Relaxed structures: Pnma YScO3(110) on R-3c TeO3(01-12)

1 cell of YScO3(110) on 2 of TeO3(01-12), with [001] along [01-1-1]; the film is strained by +0.3% and −4.3% in the plane and +1.6% along its normal. The learned potential PET-MAD placed the film on the substrate, for up to three pairs of terminations. DFT then relaxed up to 6 Å on each side of the interface, with the rest of the substrate held and the rest of the film rigid, and the same atoms of each slab alone.

The strained slab of Pnma YScO3(110) alone (48 O, 16 Sc and 16 Y atoms), relaxed in r2SCAN+rVV10:
80
Lattice="0 5.1811 0 -9.7661 0 0 0 0 32" pbc="T T F"
Y -4.963 3.448 6.642
O -5.156 1.364 6.808
O -6.969 4.274 6.787
O -2.843 2.819 7.194
Sc -3.377 1.016 7.864
Sc -8.386 3.553 7.93
O -4.56 4.488 8.483
Y -6.41 0.679 8.595
O -1.71 0.283 8.694
O -0.056 2.713 9.068
O -6.948 2.78 9.141
O -8.478 5.126 9.053
Y -2.152 3.431 9.26
O -4.114 1.832 9.545
Sc -0.284 0.932 10.028
Sc -5.174 3.47 10.215
O -6.251 5.094 10.727
Y -8.264 3.612 10.996
O -3.393 4.12 11.068
O -1.747 1.854 11.24
O -0.506 4.501 11.37
O -8.613 1.541 11.555
Y -3.768 1.014 11.658
O -5.738 2.507 11.905
Sc -6.834 0.883 12.473
Sc -1.95 3.473 12.472
O -7.915 4.426 13.063
Y -0.116 0.747 13.315
O -5.043 0.227 13.39
O -3.424 2.515 13.591
O -2.169 5.102 13.702
O -0.53 2.815 13.905
Y -5.477 3.347 13.978
O -7.417 1.839 14.239
Sc -3.632 0.883 14.825
Sc -8.515 3.472 14.823
O -9.615 5.106 15.411
Y -1.785 3.601 15.669
O -6.732 4.128 15.745
O -5.096 1.843 15.949
O -3.838 4.432 16.056
Y -7.149 1.016 16.334
O -2.22 1.537 16.262
O -9.112 2.52 16.586
Sc -0.429 0.883 17.177
Sc -5.312 3.473 17.176
O -1.511 4.426 17.767
Y -3.477 0.747 18.019
O -8.405 0.227 18.094
O -6.785 2.515 18.295
O -5.53 5.102 18.406
O -3.892 2.815 18.609
Y -8.838 3.347 18.682
O -1.012 1.839 18.943
Sc -6.994 0.883 19.529
Sc -2.11 3.472 19.527
O -3.217 5.092 20.091
Y -5.178 3.606 20.346
O -0.329 4.135 20.441
O -8.435 1.914 20.624
O -7.194 4.449 20.754
O -5.549 1.532 20.93
Y -0.671 1.022 21.003
O -2.677 2.498 21.271
Sc -3.765 0.881 21.786
Sc -8.651 3.524 21.967
O -4.835 4.429 22.449
Y -6.791 0.846 22.741
O -8.877 0.116 22.937
O -1.984 0.181 22.852
O -0.445 2.536 22.954
O -7.223 2.878 23.293
Y -2.518 3.269 23.41
O -4.369 1.899 23.517
Sc -0.551 0.959 24.077
Sc -5.562 3.617 24.133
O -6.097 0.241 24.801
O -1.972 1.693 25.207
O -3.786 3.963 25.185
Y -3.982 0.869 25.365

The interface (120 O, 16 Sc, 24 Te and 16 Y atoms), relaxed in r2SCAN+rVV10:
176
Lattice="0 5.1811 0 -9.7661 0 0 0 0 53.76" pbc="T T F"
O -7.958 4.127 6.554
O -3.075 4.127 6.554
O -6.298 2.418 7.725
O -1.415 2.418 7.725
O -5.63 5.045 7.827
O -0.747 5.045 7.827
Te -7.312 4.055 8.229
Te -2.429 4.055 8.229
Te -4.897 1.45 8.577
Te -0.014 1.45 8.577
O -8.118 0.573 8.863
O -3.235 0.573 8.863
O -8.855 3.06 8.958
O -3.972 3.06 8.958
O -6.631 3.898 10.095
O -1.748 3.898 10.095
O -5.68 1.294 10.261
O -0.796 1.294 10.261
O -8.198 2.102 11.437
O -3.315 2.102 11.437
O -8.91 4.711 11.42
O -4.027 4.711 11.42
Te -7.322 3.747 11.931
Te -2.439 3.747 11.931
Te -9.762 1.151 12.01
Te -4.879 1.151 12.01
O -6.447 0.186 12.485
O -1.564 0.186 12.485
O -5.761 2.777 12.485
O -0.877 2.777 12.485
O -9.08 1.013 13.76
O -4.196 1.013 13.76
O -8.011 3.604 13.76
O -3.128 3.604 13.76
O -6.447 1.84 15.036
O -1.564 1.84 15.036
O -5.761 4.431 15.036
O -0.877 4.431 15.036
Te -4.883 0.869 15.534
Te 0 0.869 15.534
Te -7.325 3.459 15.534
Te -2.442 3.459 15.534
O -8.889 2.487 16.033
O -4.005 2.487 16.033
O -8.202 5.078 16.033
O -3.319 5.078 16.033
O -5.57 0.724 17.308
O -0.686 0.724 17.308
O -6.638 3.314 17.308
O -1.755 3.314 17.308
O -8.202 1.551 18.584
O -3.319 1.551 18.584
O -8.889 4.141 18.584
O -4.005 4.141 18.584
Te -4.883 0.579 19.082
Te 0 0.579 19.082
Te -7.325 3.17 19.082
Te -2.442 3.17 19.082
O -5.761 2.198 19.581
O -0.877 2.198 19.581
O -6.447 4.788 19.581
O -1.564 4.788 19.581
O -9.08 0.434 20.856
O -4.196 0.434 20.856
O -8.011 3.025 20.856
O -3.128 3.025 20.856
O -6.447 1.261 22.132
O -1.564 1.261 22.132
O -5.761 3.852 22.132
O -0.877 3.852 22.132
Te -9.764 0.292 22.618
Te -2.446 2.883 22.611
Te -4.888 0.288 22.665
Te -7.321 2.881 22.663
O -4.01 1.92 23.143
O -8.194 4.514 23.133
O -3.304 4.509 23.131
O -8.893 1.91 23.151
O -0.688 0.142 24.388
O -1.746 2.72 24.369
O -5.579 0.161 24.462
O -6.628 2.749 24.464
O -3.312 0.904 25.644
O -8.864 3.546 25.624
O -4.055 3.555 25.602
O -8.134 0.935 25.717
Te -2.514 2.54 26.088
Te -9.713 5.178 26.131
Te -7.325 2.582 26.272
Te -4.869 5.164 26.271
O -1.601 4.187 26.532
O -0.9 1.614 26.613
O -5.725 1.618 26.763
O -6.401 4.188 26.86
O -3.129 2.638 27.882
O -9.389 4.83 27.939
O -7.882 2.444 28.046
O -4.187 5.101 28.09
Y -1.727 4.251 28.767
O -1.409 1.138 29.184
Sc -8.405 3.813 29.43
Sc -3.368 1.396 29.483
O -7.129 5.113 30.045
Y -5.28 4.022 30.221
O -0.425 4.079 30.494
O -3.252 4.732 30.549
O -5.066 1.89 30.682
Y -0.318 1.345 31.058
O -8.053 2.636 31.105
O -2.44 2.085 31.166
Sc -6.841 1.144 31.681
Sc -1.954 3.807 31.945
O -5.608 4.758 32.331
O -8.618 0.497 32.69
Y -3.83 1.17 32.676
O -0.464 2.876 33.038
O -1.73 0.288 33.083
Y -8.16 3.623 33.287
O -3.375 3.199 33.355
O -6.205 2.157 33.5
Sc -0.254 1.222 34.187
Sc -5.136 3.812 34.188
O -4.055 0.27 34.778
Y -2.088 3.949 35.03
O -6.927 4.468 35.105
O -8.546 2.18 35.306
O -0.035 4.775 35.417
O -1.674 1.881 35.62
Y -6.494 1.349 35.693
O -4.553 2.857 35.954
Sc -3.455 1.224 36.538
Sc -8.338 3.812 36.54
O -2.355 4.771 37.126
Y -0.419 1.095 37.384
O -5.238 0.568 37.46
O -6.874 2.852 37.664
O -8.132 0.264 37.772
O -9.75 3.159 37.977
Y -4.821 3.679 38.049
O -2.859 2.176 38.301
Sc -6.658 1.222 38.891
Sc -1.775 3.812 38.892
O -0.693 0.27 39.482
Y -8.493 3.949 39.734
O -3.565 4.468 39.809
O -5.185 2.18 40.01
O -6.44 4.775 40.121
O -8.079 1.881 40.324
Y -3.132 1.349 40.397
O -1.192 2.857 40.658
Sc -0.094 1.224 41.242
Sc -4.976 3.812 41.243
O -8.759 4.749 41.854
Y -6.863 1.068 42.091
O -1.886 0.596 42.159
O -3.479 2.883 42.269
O -4.792 0.28 42.49
Y -1.425 3.713 42.725
O -6.371 3.118 42.773
O -9.261 2.147 42.956
Sc -3.311 1.324 43.523
Sc -8.18 3.71 43.682
O -7.078 0.208 44.247
Y -5.069 4.133 44.523
O -0.168 4.407 44.473
O -1.877 2.324 44.597
O -3.045 4.896 44.768
Y -9.749 1.278 45.022
O -4.727 2.047 44.997
O -8.006 2.604 45.499
Sc -6.468 1.364 45.737
Sc -1.701 3.929 45.978
O -5.349 0.002 46.547
O -1.223 0.549 46.711
Y -3.333 1.186 46.702
O -2.949 3.168 47.22

The strained slab of Pnma YScO3(110) alone (48 O, 16 Sc and 16 Y atoms), relaxed in r2SCAN+rVV10:
80
Lattice="0 5.1811 0 -9.7661 0 0 0 0 33.6" pbc="T T F"
O -2.289 0.573 7.306
O -4.014 3.139 7.805
Y -1.909 3.767 7.797
O -9.672 2.584 7.979
Sc -3.54 1.336 8.537
Sc -8.553 3.95 8.776
O -7.014 0.007 9.02
Y -5.264 3.867 9.488
O -0.512 4.635 9.521
O -2.198 2.305 9.753
O -3.37 4.915 9.918
Y -0.175 1.539 10.001
O -5.078 1.811 10.031
O -7.939 2.794 10.265
Sc -6.834 1.113 10.824
Sc -1.931 3.917 10.987
O -5.762 4.728 11.554
O -8.638 0.527 11.743
Y -3.828 1.122 11.792
O -0.447 2.878 12.032
O -1.765 0.301 12.24
O -3.357 3.19 12.351
Y -8.136 3.657 12.425
O -6.227 2.145 12.65
Sc -0.26 1.218 13.272
Sc -5.142 3.808 13.273
O -4.061 0.265 13.863
Y -2.095 3.944 14.114
O -6.933 4.464 14.19
O -8.553 2.176 14.391
O -0.042 4.77 14.502
O -1.68 1.876 14.705
Y -6.5 1.344 14.778
O -4.559 2.853 15.039
Sc -3.462 1.219 15.623
Sc -8.344 3.808 15.624
O -2.361 4.766 16.211
O -5.244 0.563 16.544
Y -0.425 1.09 16.469
O -6.88 2.847 16.749
O -8.138 0.259 16.856
O -9.756 3.154 17.062
Y -4.827 3.675 17.134
O -2.865 2.171 17.386
Sc -6.664 1.218 17.976
Sc -1.781 3.808 17.977
O -0.7 0.265 18.567
Y -8.499 3.944 18.818
O -3.571 4.464 18.893
O -5.191 2.176 19.095
O -6.446 4.77 19.206
O -8.085 1.876 19.409
Y -3.138 1.344 19.482
O -1.198 2.853 19.743
Sc -0.1 1.219 20.326
Sc -4.982 3.808 20.328
O -8.765 4.744 20.939
O -1.892 0.591 21.244
Y -6.869 1.063 21.176
O -3.485 2.878 21.354
O -4.798 0.275 21.575
Y -1.431 3.708 21.81
O -6.377 3.113 21.858
O -9.267 2.143 22.041
Sc -3.317 1.319 22.608
Sc -8.186 3.706 22.767
O -7.084 0.203 23.332
Y -5.075 4.128 23.608
O -0.174 4.402 23.558
O -1.883 2.319 23.682
O -3.051 4.891 23.853
Y -9.755 1.273 24.107
O -4.733 2.043 24.082
O -8.012 2.599 24.584
Sc -6.474 1.359 24.822
Sc -1.707 3.925 25.062
O -5.355 5.178 25.632
O -1.23 0.544 25.795
Y -3.34 1.182 25.787
O -2.955 3.164 26.305
